Relaxed surfaces of Mo3Zn3N (Fd-3m)

Miller indices refer to the conventional cell with roughly a = 11.4 Å. A slab's termination, or an adsorbate's site, needn't be the most stable one. Unless it was free, the lattice is the bulk crystal's, which may come from another functional.

A (111) slab with MoN3Zn11 beyond the crystal's formula (Mo46N18Zn56), relaxed in r2SCAN:
120
Lattice="7.9583 0 0 0 13.7841 0 0 0 29.2366" pbc="T T F"
Zn 1.99 6.071 7.145
Zn 4.17 6.825 8.024
Zn 7.768 6.825 8.024
Zn 5.969 10.339 8.227
Zn 0.649 0.388 8.303
Zn 3.33 0.388 8.303
N 1.99 9.778 8.298
Zn 1.99 2.513 8.369
N 5.969 3.41 8.526
Zn 5.969 8.083 8.881
Zn 1.99 11.959 9.066
Zn 5.969 0.307 9.204
Zn 0.709 4.86 9.3
Zn 3.27 4.86 9.3
Zn 4.518 11.997 9.301
Zn 7.42 11.997 9.301
Mo 4.509 2.52 9.438
Mo 7.428 2.52 9.438
Mo 5.969 5.169 9.37
Mo 0.481 9.475 9.369
Mo 3.499 9.475 9.369
Zn 1.99 7.225 9.461
Mo 4.423 7.155 10.889
Mo 7.514 7.155 10.889
Mo 0.535 0.278 10.999
Mo 3.444 0.278 10.999
Mo 1.99 2.902 10.983
Mo 5.969 9.812 10.966
Zn 1.99 5.681 11.303
Zn 5.969 12.623 11.25
N 0.027 2.289 11.428
N 3.952 2.289 11.428
N 5.969 5.786 11.377
N 4.009 9.172 11.416
N 7.929 9.172 11.416
N 1.99 12.621 11.463
Mo 5.969 1.666 11.755
Mo 4.444 4.339 11.773
Mo 7.493 4.339 11.773
Mo 1.99 8.582 11.788
Mo 0.466 11.195 11.752
Mo 3.513 11.195 11.752
Zn 0.659 6.521 13.23
Zn 3.32 6.521 13.23
Zn 5.969 11.113 13.247
Zn 4.647 13.391 13.233
Zn 7.29 13.391 13.233
Zn 1.99 4.206 13.26
Mo 0.467 2.019 13.439
Mo 3.512 2.019 13.439
Mo 5.969 6.284 13.416
Mo 4.454 8.922 13.428
Mo 7.483 8.922 13.428
Mo 1.99 13.164 13.448
Zn 5.969 3.442 13.767
Zn 1.99 10.339 13.771
N 1.99 1.149 14.618
Zn 5.969 1.149 14.618
Zn 0.001 4.599 14.62
Zn 3.978 4.599 14.62
Zn 1.99 8.041 14.618
N 5.969 8.041 14.618
Zn 0.001 11.482 14.617
Zn 3.978 11.482 14.617
Zn 1.99 5.743 15.466
Zn 5.969 12.64 15.469
Mo 0.467 0.278 15.797
Mo 3.512 0.278 15.797
Mo 1.99 2.918 15.789
Mo 4.454 7.159 15.809
Mo 7.483 7.159 15.809
Mo 5.969 9.798 15.821
Zn 4.647 2.691 16.004
Zn 7.29 2.691 16.004
Zn 5.969 4.968 15.99
Zn 0.659 9.561 16.006
Zn 3.32 9.561 16.006
Zn 1.99 11.876 15.976
Mo 1.99 7.5 17.449
Mo 5.969 0.631 17.481
Mo 0.466 4.887 17.485
Mo 3.513 4.887 17.485
Mo 4.444 11.743 17.463
Mo 7.493 11.743 17.463
N 0.027 0.008 17.809
N 3.952 0.008 17.809
N 1.99 3.46 17.774
N 4.009 6.909 17.821
N 7.929 6.909 17.821
N 5.969 10.295 17.86
Zn 1.99 10.4 17.934
Zn 5.969 3.458 17.986
Mo 0.535 2.019 18.238
Mo 3.444 2.019 18.238
Mo 5.969 6.269 18.27
Mo 4.423 8.926 18.348
Mo 7.514 8.926 18.348
Mo 1.99 13.179 18.254
Zn 1.99 8.857 19.776
Mo 4.509 13.562 19.798
Mo 7.428 13.562 19.798
Zn 4.518 4.084 19.935
Zn 7.42 4.084 19.935
Mo 0.481 6.607 19.868
Mo 3.499 6.607 19.868
Mo 5.969 10.913 19.866
Zn 0.709 11.221 19.937
Zn 3.27 11.221 19.937
Zn 5.969 1.991 20.033
Zn 1.99 4.122 20.171
Zn 5.969 7.998 20.356
N 5.969 12.672 20.711
Zn 0.649 1.91 20.934
Zn 3.33 1.91 20.934
N 1.99 6.304 20.939
Zn 1.99 13.568 20.868
Zn 5.969 5.743 21.01
Zn 4.17 9.256 21.212
Zn 7.768 9.256 21.212
Zn 1.99 10.011 22.091

A (111) slab with N2Zn6 beyond the crystal's formula (Mo48N18Zn54), relaxed in r2SCAN:
120
Lattice="7.9583 0 0 0 13.7841 0 0 0 29.2366" pbc="T T F"
Zn 1.989 6.013 7.201
Zn 4.127 6.91 8.052
Zn 7.81 6.91 8.052
Zn 5.969 10.28 8.18
Zn 0.723 0.417 8.328
Zn 3.256 0.417 8.329
Zn 1.989 2.61 8.323
N 5.969 3.461 8.483
N 1.989 10.325 8.493
Zn 5.969 8.064 8.922
Zn 5.969 0.362 9.269
Zn 0.706 4.899 9.31
Zn 3.273 4.899 9.31
Zn 4.62 12.007 9.265
Zn 7.318 12.007 9.265
Mo 4.521 2.581 9.423
Mo 7.416 2.581 9.423
Mo 5.969 5.195 9.386
Zn 1.989 7.3 9.431
Mo 0.45 9.488 9.376
Mo 3.529 9.488 9.376
Mo 1.989 12.008 9.412
Mo 4.429 7.15 10.93
Mo 7.508 7.15 10.93
Mo 0.459 0.266 10.963
Mo 3.521 0.266 10.963
Mo 1.99 2.906 10.962
Mo 5.969 9.783 10.991
Zn 1.99 5.714 11.29
Zn 5.969 12.627 11.269
N 0.037 2.28 11.426
N 3.943 2.28 11.426
N 5.969 5.763 11.402
N 3.985 9.167 11.397
N 7.953 9.167 11.397
N 1.99 12.677 11.427
Mo 5.969 1.694 11.764
Mo 4.44 4.331 11.774
Mo 7.497 4.331 11.774
Mo 1.99 8.575 11.807
Mo 0.463 11.214 11.75
Mo 3.516 11.214 11.75
Zn 0.662 6.511 13.246
Zn 3.317 6.511 13.246
Zn 4.646 13.399 13.238
Zn 7.292 13.399 13.238
Zn 1.99 4.207 13.252
Zn 5.969 11.112 13.252
Mo 0.47 2.023 13.439
Mo 3.509 2.023 13.439
Mo 5.969 6.285 13.428
Mo 4.452 8.918 13.427
Mo 7.485 8.918 13.427
Mo 1.99 13.184 13.433
Zn 5.969 3.445 13.773
Zn 1.99 10.349 13.769
N 1.99 1.149 14.618
Zn 5.969 1.149 14.618
Zn 0 4.594 14.621
Zn 3.979 4.594 14.621
Zn 1.99 8.041 14.618
N 5.969 8.041 14.618
Zn 0 11.487 14.616
Zn 3.979 11.487 14.616
Zn 1.99 5.733 15.467
Zn 5.969 12.636 15.464
Mo 0.47 0.274 15.798
Mo 3.509 0.274 15.798
Mo 1.99 2.897 15.803
Mo 4.452 7.163 15.809
Mo 7.485 7.163 15.809
Mo 5.969 9.797 15.809
Zn 4.646 2.683 15.999
Zn 7.292 2.683 15.998
Zn 5.969 4.97 15.984
Zn 0.662 9.571 15.991
Zn 3.317 9.571 15.991
Zn 1.99 11.875 15.985
Mo 1.99 7.506 17.43
Mo 5.969 0.603 17.472
Mo 0.463 4.867 17.486
Mo 3.516 4.867 17.486
Mo 4.441 11.751 17.462
Mo 7.497 11.751 17.462
N 0.036 0.017 17.81
N 3.943 0.017 17.811
N 1.99 3.405 17.809
N 3.985 6.915 17.839
N 7.953 6.915 17.839
N 5.969 10.319 17.834
Zn 1.99 10.368 17.947
Zn 5.969 3.454 17.968
Mo 5.969 6.298 18.246
Mo 0.458 2.032 18.273
Mo 3.521 2.032 18.274
Mo 4.429 8.932 18.307
Mo 7.508 8.932 18.307
Mo 1.99 13.176 18.274
Mo 1.99 4.073 19.825
Zn 1.99 8.782 19.806
Mo 4.522 13.501 19.813
Mo 7.416 13.501 19.813
Mo 0.451 6.593 19.86
Mo 3.529 6.593 19.86
Mo 5.969 10.887 19.85
Zn 0.706 11.182 19.927
Zn 3.273 11.182 19.927
Zn 5.969 1.935 19.968
Zn 4.62 4.075 19.972
Zn 7.318 4.075 19.972
Zn 5.969 8.017 20.315
N 1.99 5.756 20.743
N 5.969 12.621 20.754
Zn 0.723 1.88 20.908
Zn 3.256 1.88 20.908
Zn 1.99 13.471 20.914
Zn 5.969 5.801 21.057
Zn 4.127 9.172 21.185
Zn 7.811 9.172 21.184
Zn 1.99 10.068 22.036

A (111) slab with MoN3Zn7 beyond the crystal's formula (Mo46N18Zn52), relaxed in r2SCAN:
116
Lattice="7.9583 0 0 0 13.7841 0 0 0 27.5758" pbc="T T F"
Zn 4.213 13.723 7.325
Zn 7.724 13.723 7.325
N 1.989 2.531 7.48
Zn 0.693 7.359 7.486
Zn 3.283 7.359 7.487
Zn 1.989 9.494 7.499
Zn 5.969 3.694 7.593
N 5.968 10.328 7.642
Zn 5.969 1.336 8.017
Zn 4.205 5.158 8.439
Zn 7.733 5.158 8.439
Zn 5.968 7.174 8.406
Zn 0.729 11.761 8.446
Zn 3.25 11.761 8.446
Zn 1.989 0.288 8.511
Mo 5.969 12.064 8.538
Mo 0.463 2.557 8.564
Mo 3.516 2.557 8.564
Mo 4.537 9.451 8.601
Mo 7.399 9.451 8.601
Mo 4.433 0.29 10.085
Mo 7.504 0.29 10.085
Mo 1.989 9.805 10.124
Mo 0.563 7.172 10.151
Mo 3.417 7.172 10.152
Mo 5.969 2.77 10.294
Zn 5.969 5.641 10.343
Zn 1.989 12.603 10.469
N 5.969 12.688 10.546
N 0.039 2.297 10.599
N 3.94 2.297 10.598
N 1.99 5.712 10.605
N 0.031 9.19 10.59
N 3.949 9.191 10.589
Mo 0.472 4.314 10.924
Mo 3.507 4.315 10.924
Mo 5.969 8.567 10.916
Mo 4.45 11.232 10.94
Mo 7.487 11.231 10.939
Mo 1.99 1.653 10.97
Zn 5.969 4.245 12.438
Zn 4.658 6.502 12.367
Zn 7.28 6.503 12.366
Zn 1.99 11.096 12.415
Zn 0.655 13.4 12.412
Zn 3.324 13.4 12.412
Mo 4.46 2.034 12.596
Mo 7.478 2.034 12.596
Mo 1.99 6.282 12.602
Mo 0.466 8.912 12.607
Mo 3.513 8.912 12.606
Mo 5.969 13.172 12.573
Zn 1.99 3.447 12.943
Zn 5.969 10.329 12.936
Zn 1.99 1.149 13.788
N 5.969 1.149 13.788
Zn 0.01 4.613 13.785
Zn 3.97 4.612 13.785
N 1.99 8.041 13.788
Zn 5.969 8.041 13.788
Zn 0.009 11.469 13.791
Zn 3.97 11.469 13.791
Zn 5.969 5.752 14.639
Zn 1.99 12.635 14.633
Mo 4.46 0.264 14.98
Mo 7.478 0.264 14.98
Mo 5.969 2.909 15.003
Mo 0.466 7.169 14.969
Mo 3.513 7.169 14.969
Mo 1.989 9.799 14.974
Zn 5.969 11.836 15.138
Zn 0.655 2.682 15.163
Zn 3.324 2.682 15.164
Zn 1.99 4.986 15.16
Zn 4.658 9.579 15.21
Zn 7.279 9.579 15.209
Mo 1.99 0.644 16.606
Mo 7.487 4.85 16.636
Mo 4.45 4.85 16.636
Mo 5.969 7.514 16.66
Mo 0.472 11.767 16.651
Mo 3.507 11.767 16.652
N 0.039 0 16.977
N 3.94 0 16.977
N 5.969 3.394 17.029
N 0.03 6.891 16.987
N 3.949 6.892 16.986
N 1.989 10.37 16.971
Zn 1.99 3.478 17.107
Zn 5.968 10.44 17.233
Mo 5.969 13.311 17.282
Mo 0.563 8.909 17.424
Mo 3.416 8.909 17.425
Mo 4.433 2.007 17.491
Mo 7.505 2.007 17.491
Mo 1.99 6.277 17.452
Mo 5.969 4.017 19.037
Mo 4.539 6.63 18.975
Mo 7.4 6.63 18.975
Mo 0.463 13.525 19.011
Mo 3.516 13.525 19.011
Zn 1.99 2.01 19.065
Zn 0.729 4.32 19.13
Zn 3.25 4.321 19.13
Zn 4.205 10.923 19.137
Zn 7.733 10.923 19.137
Zn 5.969 8.907 19.17
Zn 5.969 0.962 19.559
N 5.969 5.753 19.934
Zn 5.969 12.387 19.983
Zn 1.99 6.588 20.076
Zn 0.696 8.722 20.089
Zn 3.286 8.722 20.09
N 1.99 13.55 20.095
Zn 4.213 2.359 20.251
Zn 7.725 2.358 20.251

A (111) slab with MoNZn9 beyond the crystal's formula (Mo46N16Zn54), relaxed in r2SCAN:
116
Lattice="7.9583 0 0 0 13.7841 0 0 0 27.5758" pbc="T T F"
Zn 1.747 3.376 7.326
Zn 3.796 13.616 7.276
Zn 7.937 0.125 7.362
Zn 4.641 7.119 7.49
Zn 7.198 7.193 7.506
Zn 5.938 9.326 7.53
N 1.991 10.337 7.663
Zn 1.97 1.14 8.045
Zn 4.64 2.724 8.205
Zn 3.378 4.972 8.404
Zn 0.628 5.15 8.423
Zn 2.02 7.229 8.435
Zn 5.848 0.489 8.481
Zn 4.725 11.752 8.494
Zn 7.237 11.794 8.476
Mo 1.983 12.1 8.539
Mo 3.43 9.434 8.579
Mo 0.533 9.455 8.573
Mo 7.45 2.684 8.65
Mo 6.008 5.005 8.712
Mo 0.468 0.255 10.132
Mo 3.471 0.336 10.123
Mo 2.029 2.833 10.143
Mo 4.462 7.2 10.147
Mo 7.512 7.167 10.139
Mo 5.979 9.822 10.125
Zn 2.029 5.716 10.418
Zn 5.963 12.677 10.427
N 1.993 12.651 10.532
N 0.014 2.278 10.556
N 4.003 2.315 10.637
N 5.974 5.778 10.592
N 4.006 9.215 10.581
N 7.935 9.183 10.581
Mo 5.984 1.689 10.941
Mo 2.002 8.583 10.943
Mo 4.449 4.341 10.953
Mo 7.528 4.338 10.957
Mo 0.464 11.224 10.951
Mo 3.514 11.245 10.961
Zn 1.997 4.214 12.408
Zn 0.68 6.507 12.407
Zn 3.323 6.511 12.412
Zn 5.967 11.123 12.401
Zn 4.642 13.41 12.402
Zn 7.293 13.405 12.413
Mo 0.477 2.028 12.587
Mo 3.513 2.029 12.61
Mo 5.975 6.277 12.617
Mo 4.456 8.93 12.6
Mo 7.485 8.922 12.6
Mo 1.995 13.18 12.573
Zn 5.979 3.446 12.944
Zn 1.985 10.337 12.942
N 1.99 1.149 13.788
Zn 5.969 1.149 13.788
Zn 0.006 4.591 13.793
Zn 3.982 4.585 13.784
Zn 1.99 8.041 13.788
N 5.969 8.041 13.788
Zn 3.973 11.49 13.782
Zn 7.955 11.497 13.792
Zn 1.995 5.744 14.634
Zn 5.958 12.635 14.632
Mo 0.466 0.268 14.966
Mo 3.502 0.269 14.989
Mo 1.984 2.902 15.002
Mo 4.453 7.16 14.976
Mo 7.482 7.151 14.976
Mo 5.962 9.804 14.959
Zn 4.644 2.677 15.163
Zn 7.295 2.671 15.174
Zn 5.97 4.959 15.175
Zn 0.657 9.57 15.164
Zn 3.299 9.575 15.169
Zn 1.982 11.867 15.168
Mo 5.954 0.608 16.635
Mo 0.465 4.836 16.615
Mo 3.515 4.858 16.625
Mo 1.977 7.499 16.633
Mo 4.409 11.744 16.619
Mo 7.488 11.741 16.623
N 7.935 13.766 16.939
N 3.966 0.019 17.02
N 1.987 3.43 17.044
N 4.002 6.898 16.995
N 7.932 6.867 16.995
N 5.963 10.304 16.984
Zn 5.974 3.404 17.149
Zn 1.95 10.366 17.157
Mo 3.511 2.043 17.444
Mo 4.425 8.915 17.437
Mo 7.475 8.881 17.429
Mo 1.951 13.249 17.433
Mo 0.508 1.961 17.453
Mo 5.959 6.259 17.451
Mo 5.929 11.077 18.864
Mo 4.488 13.398 18.926
Mo 1.996 3.981 19.037
Mo 0.549 6.647 18.997
Mo 3.446 6.626 19.003
Zn 6.089 1.808 19.095
Zn 4.7 4.287 19.1
Zn 7.213 4.33 19.082
Zn 1.959 8.853 19.14
Zn 3.351 10.931 19.153
Zn 0.601 11.11 19.172
Zn 7.297 13.357 19.371
Zn 2.009 1.157 19.531
N 1.989 5.745 19.913
Zn 5.999 6.755 20.046
Zn 4.739 8.889 20.07
Zn 7.296 8.963 20.085
Zn 4 2.172 20.214
Zn 2.232 12.706 20.249
Zn 0.183 2.465 20.3

A (111) slab with MoNZn11 beyond the crystal's formula (Mo46N16Zn56), relaxed in r2SCAN:
118
Lattice="7.9583 0 0 0 13.7841 0 0 0 29.2366" pbc="T T F"
Zn 7.511 4.413 7.366
Zn 1.851 3.397 8.064
Zn 7.124 7.049 8.199
Zn 0.187 13.61 8.228
Zn 3.798 13.656 8.166
Zn 4.473 7.276 8.318
N 5.978 3.372 8.383
Zn 5.883 9.297 8.431
Zn 2.016 1.183 8.884
Zn 0.688 9.502 8.971
Zn 3.291 5.074 9.242
Zn 1.943 7.352 9.234
Zn 4.772 11.698 9.219
Zn 5.954 0.311 9.289
Mo 4.447 2.588 9.324
Zn 7.316 11.586 9.293
Mo 7.484 2.497 9.36
Zn 0.659 5.141 9.414
Mo 5.906 5.08 9.462
Mo 2.045 11.941 9.497
Mo 3.354 9.568 9.552
Mo 1.991 2.915 10.925
Mo 7.433 7.256 10.919
Mo 0.488 0.302 10.966
Mo 3.52 0.277 10.969
Mo 4.466 7.162 10.973
Mo 6.013 9.748 11.019
Zn 6.002 12.599 11.244
Zn 2.022 5.809 11.272
N 0.004 2.315 11.391
N 3.971 2.289 11.38
N 5.991 5.795 11.421
N 4.015 9.174 11.423
N 2.002 12.652 11.401
N 0.016 9.203 11.486
Mo 4.445 4.334 11.738
Mo 5.972 1.667 11.762
Mo 7.497 4.334 11.788
Mo 2.001 8.596 11.78
Mo 0.491 11.236 11.795
Mo 3.562 11.238 11.803
Zn 1.987 4.223 13.217
Zn 0.651 6.521 13.206
Zn 3.318 6.517 13.242
Zn 4.663 13.4 13.242
Zn 7.302 13.401 13.245
Zn 5.983 11.114 13.256
Mo 0.473 2.031 13.411
Mo 3.504 2.023 13.409
Mo 5.972 6.283 13.431
Mo 2.001 13.169 13.44
Mo 4.444 8.925 13.453
Mo 7.496 8.928 13.463
Zn 5.95 3.44 13.757
Zn 2.007 10.341 13.789
N 1.99 1.149 14.618
Zn 5.969 1.149 14.618
Zn 3.967 4.596 14.61
Zn 7.949 4.59 14.595
Zn 1.99 8.041 14.618
N 5.969 8.041 14.618
Zn 0.012 11.485 14.626
Zn 3.988 11.491 14.641
Zn 1.972 5.74 15.448
Zn 5.987 12.641 15.479
Mo 0.476 0.274 15.828
Mo 3.506 0.266 15.826
Mo 1.978 2.913 15.797
Mo 4.441 7.154 15.774
Mo 7.494 7.156 15.784
Mo 5.965 9.799 15.806
Zn 4.635 2.68 15.992
Zn 7.274 2.681 15.995
Zn 5.954 4.967 15.98
Zn 0.661 9.565 15.994
Zn 3.328 9.561 16.03
Zn 1.992 11.858 16.019
Mo 0.417 4.844 17.434
Mo 3.488 4.845 17.442
Mo 4.44 11.748 17.449
Mo 5.965 0.63 17.475
Mo 1.978 7.486 17.456
Mo 7.493 11.747 17.499
N 1.977 3.43 17.836
N 3.964 6.879 17.751
N 7.922 6.907 17.813
N 5.946 10.287 17.815
N 3.975 13.766 17.846
N 0.008 0.009 17.856
Zn 5.935 3.483 17.993
Zn 1.957 10.272 17.965
Mo 5.925 6.333 18.218
Mo 0.459 2.02 18.268
Mo 3.491 1.996 18.271
Mo 4.504 8.825 18.318
Mo 7.472 8.92 18.263
Mo 1.988 13.166 18.312
Mo 1.934 4.14 19.74
Mo 0.625 6.514 19.685
Zn 3.32 10.941 19.822
Mo 6.032 11.002 19.774
Zn 5.983 1.986 19.948
Zn 4.622 4.496 19.944
Mo 7.491 13.493 19.912
Mo 4.453 13.584 19.877
Zn 7.165 4.384 20.017
Zn 2.036 8.73 20.003
Zn 0.688 11.007 19.994
Zn 3.291 6.579 20.265
Zn 1.963 1.115 20.353
Zn 6.055 6.785 20.806
Zn 7.465 8.805 20.918
N 5.959 12.71 20.854
Zn 3.792 2.472 21.008
Zn 4.813 9.033 21.038
Zn 0.181 2.425 21.07
Zn 2.129 12.685 21.173
Zn 4.426 11.669 21.871

A (111) slab with MoNZn5 beyond the crystal's formula (Mo46N16Zn50), relaxed in r2SCAN:
112
Lattice="7.9583 0 0 0 13.7841 0 0 0 27.5758" pbc="T T F"
Zn 3.98 0.087 7.507
Zn 4.595 7.01 7.509
Zn 7.281 6.997 7.483
Zn 5.961 9.126 7.583
N 1.992 10.355 7.675
Zn 1.87 1.2 8.023
Zn 6.269 0.433 8.323
Zn 7.428 2.673 8.346
Zn 3.237 4.833 8.349
Zn 0.627 4.906 8.416
Zn 1.964 7.162 8.363
Zn 4.816 11.693 8.383
Zn 7.338 11.908 8.518
Mo 0.536 9.44 8.563
Mo 3.425 9.391 8.559
Mo 2.105 12.084 8.571
Mo 4.661 2.607 8.747
Mo 5.9 4.94 8.703
Mo 0.486 0.334 10.07
Mo 1.945 2.854 10.101
Mo 5.976 9.796 10.134
Mo 3.367 0.335 10.201
Mo 4.513 7.219 10.184
Mo 7.438 7.2 10.157
Zn 1.979 5.717 10.394
Zn 5.929 12.7 10.387
N 0.002 9.207 10.548
N 1.914 12.631 10.546
N 3.915 2.331 10.612
N 5.966 5.747 10.576
N 3.965 9.245 10.558
N 7.938 2.298 10.675
Mo 5.924 1.704 10.924
Mo 1.99 8.553 10.935
Mo 3.499 11.275 10.939
Mo 7.485 4.333 10.963
Mo 4.397 4.366 10.982
Mo 0.44 11.211 10.978
Zn 1.972 4.208 12.394
Zn 0.665 6.503 12.403
Zn 3.299 6.511 12.411
Zn 5.968 11.133 12.386
Zn 4.647 13.412 12.395
Zn 7.294 13.406 12.363
Mo 0.456 2.023 12.635
Mo 3.513 2.036 12.627
Mo 5.964 6.266 12.621
Mo 4.458 8.932 12.582
Mo 7.486 8.921 12.589
Mo 1.989 13.179 12.586
Zn 2.003 10.33 12.934
Zn 5.959 3.444 12.952
N 1.99 1.149 13.788
Zn 5.969 1.149 13.788
Zn 3.966 4.587 13.8
Zn 7.955 4.58 13.786
Zn 1.99 8.041 13.788
N 5.969 8.041 13.788
Zn 0.013 11.495 13.776
Zn 3.982 11.502 13.79
Zn 1.976 5.752 14.642
Zn 5.978 12.638 14.623
Mo 0.467 0.261 14.949
Mo 3.523 0.275 14.941
Mo 1.99 2.903 14.99
Mo 7.479 7.15 14.993
Mo 4.451 7.16 14.987
Mo 5.973 9.815 14.955
Zn 4.643 2.676 15.213
Zn 7.291 2.669 15.181
Zn 5.97 4.949 15.19
Zn 0.68 9.571 15.165
Zn 3.315 9.579 15.173
Zn 2.007 11.873 15.182
Mo 0.481 4.806 16.636
Mo 3.539 4.871 16.598
Mo 1.989 7.528 16.641
Mo 4.452 11.748 16.613
Mo 7.541 11.716 16.593
Mo 6.013 0.594 16.651
N 4 -0.001 16.901
N 2.065 3.45 17.03
N 0.014 6.836 17.018
N 3.977 6.874 17.028
N 5.971 10.335 17
N 0.064 13.75 16.964
Zn 6.008 3.381 17.189
Zn 2 10.364 17.182
Mo 0.612 1.962 17.375
Mo 5.961 6.285 17.442
Mo 4.5 8.882 17.419
Mo 7.424 8.863 17.392
Mo 3.493 1.963 17.506
Mo 2.034 13.227 17.475
Mo 7.276 13.475 18.829
Mo 6.038 11.142 18.873
Mo 1.874 3.997 19.005
Mo 3.443 6.641 19.013
Mo 0.554 6.691 19.017
Zn 4.6 4.173 19.057
Zn 7.122 4.388 19.193
Zn 2.015 8.919 19.213
Zn 0.742 11.249 19.227
Zn 3.353 11.175 19.16
Zn 4.509 13.409 19.229
Zn 5.668 1.865 19.253
Zn 2.109 1.098 19.553
N 1.988 5.726 19.901
Zn 5.977 6.956 19.993
Zn 7.957 2.21 20.069
Zn 4.657 9.085 20.093
Zn 7.342 9.071 20.067

A (111) slab with Mo4Zn10 beyond the crystal's formula (Mo46N14Zn52), relaxed in r2SCAN:
112
Lattice="7.9583 0 0 0 13.7841 0 0 0 27.5758" pbc="T T F"
Zn 3.035 0.316 7.548
Zn 0.468 0.36 7.474
Zn 1.753 2.594 7.503
Zn 4.62 7.224 7.492
Zn 7.218 7.289 7.529
Zn 5.92 9.495 7.511
Zn 4.589 2.688 8.159
Zn 5.892 0.445 8.34
Zn 0.696 4.988 8.295
Zn 2.001 7.262 8.309
Zn 4.626 11.911 8.308
Zn 7.241 11.867 8.297
Zn 3.354 4.942 8.351
Mo 7.303 2.711 8.707
Mo 6.01 5.031 8.691
Mo 0.618 9.55 8.664
Mo 3.338 9.564 8.658
Mo 1.958 11.87 8.661
Mo 0.568 0.313 10.17
Mo 3.423 0.368 10.203
Mo 2.036 2.83 10.158
Mo 4.528 7.226 10.182
Mo 7.462 7.187 10.181
Mo 5.967 9.715 10.18
Zn 2.014 5.74 10.346
Zn 5.957 12.656 10.346
N 1.991 12.558 10.541
N 0.023 2.3 10.568
N 4.012 2.326 10.625
N 5.984 5.745 10.586
N 0.044 9.214 10.565
N 3.923 9.24 10.553
Mo 5.988 1.681 10.932
Mo 4.453 4.345 10.936
Mo 7.559 4.357 10.968
Mo 1.991 8.534 10.996
Mo 0.416 11.244 10.991
Mo 3.554 11.251 11.006
Zn 2.008 4.223 12.387
Zn 0.689 6.498 12.407
Zn 3.321 6.491 12.399
Zn 5.967 11.126 12.402
Zn 4.661 13.404 12.398
Zn 7.282 13.412 12.385
Mo 0.468 2.038 12.597
Mo 3.52 2.024 12.612
Mo 5.98 6.273 12.607
Mo 4.439 8.923 12.589
Mo 7.494 8.924 12.597
Mo 1.994 13.183 12.575
Zn 5.981 3.441 12.93
Zn 1.978 10.346 12.953
N 1.99 1.149 13.788
Zn 5.969 1.149 13.788
Zn 0.007 4.585 13.782
Zn 3.988 4.566 13.773
Zn 1.99 8.041 13.788
N 5.969 8.041 13.788
Zn 3.972 11.497 13.794
Zn 7.949 11.516 13.803
Zn 2.001 5.735 14.623
Zn 5.956 12.64 14.646
Mo 0.459 0.273 14.964
Mo 3.511 0.26 14.979
Mo 1.985 2.899 15.001
Mo 4.443 7.157 14.979
Mo 7.498 7.158 14.987
Mo 5.958 9.809 14.969
Zn 4.655 2.669 15.191
Zn 7.276 2.677 15.178
Zn 5.971 4.956 15.174
Zn 0.658 9.59 15.177
Zn 3.29 9.583 15.168
Zn 1.971 11.859 15.189
Mo 5.95 0.616 16.644
Mo 0.426 4.831 16.57
Mo 3.563 4.838 16.585
Mo 1.988 7.548 16.58
Mo 4.378 11.725 16.607
Mo 7.484 11.736 16.639
N 1.988 3.524 17.035
N 0.057 6.842 17.023
N 3.935 6.868 17.011
N 5.953 10.337 16.99
N 3.956 13.782 17.008
N 7.925 13.756 16.951
Zn 5.981 3.426 17.23
Zn 1.965 10.342 17.229
Mo 0.556 1.929 17.373
Mo 3.411 1.984 17.406
Mo 5.97 6.367 17.396
Mo 4.476 8.894 17.395
Mo 7.41 8.856 17.394
Mo 1.943 13.252 17.418
Mo 2.021 4.211 18.915
Mo 0.641 6.518 18.918
Mo 3.361 6.531 18.912
Mo 5.927 11.05 18.885
Mo 4.635 13.37 18.869
Zn 6.045 1.852 19.235
Zn 0.625 11.14 19.225
Zn 4.697 4.214 19.279
Zn 7.312 4.171 19.268
Zn 1.978 8.82 19.266
Zn 3.283 11.093 19.281
Zn 7.348 13.394 19.416
Zn 0.944 1.982 20.028
Zn 4.719 8.793 20.047
Zn 3.511 1.938 20.102
Zn 6.017 6.586 20.065
Zn 7.318 8.858 20.084
Zn 2.226 13.487 20.073
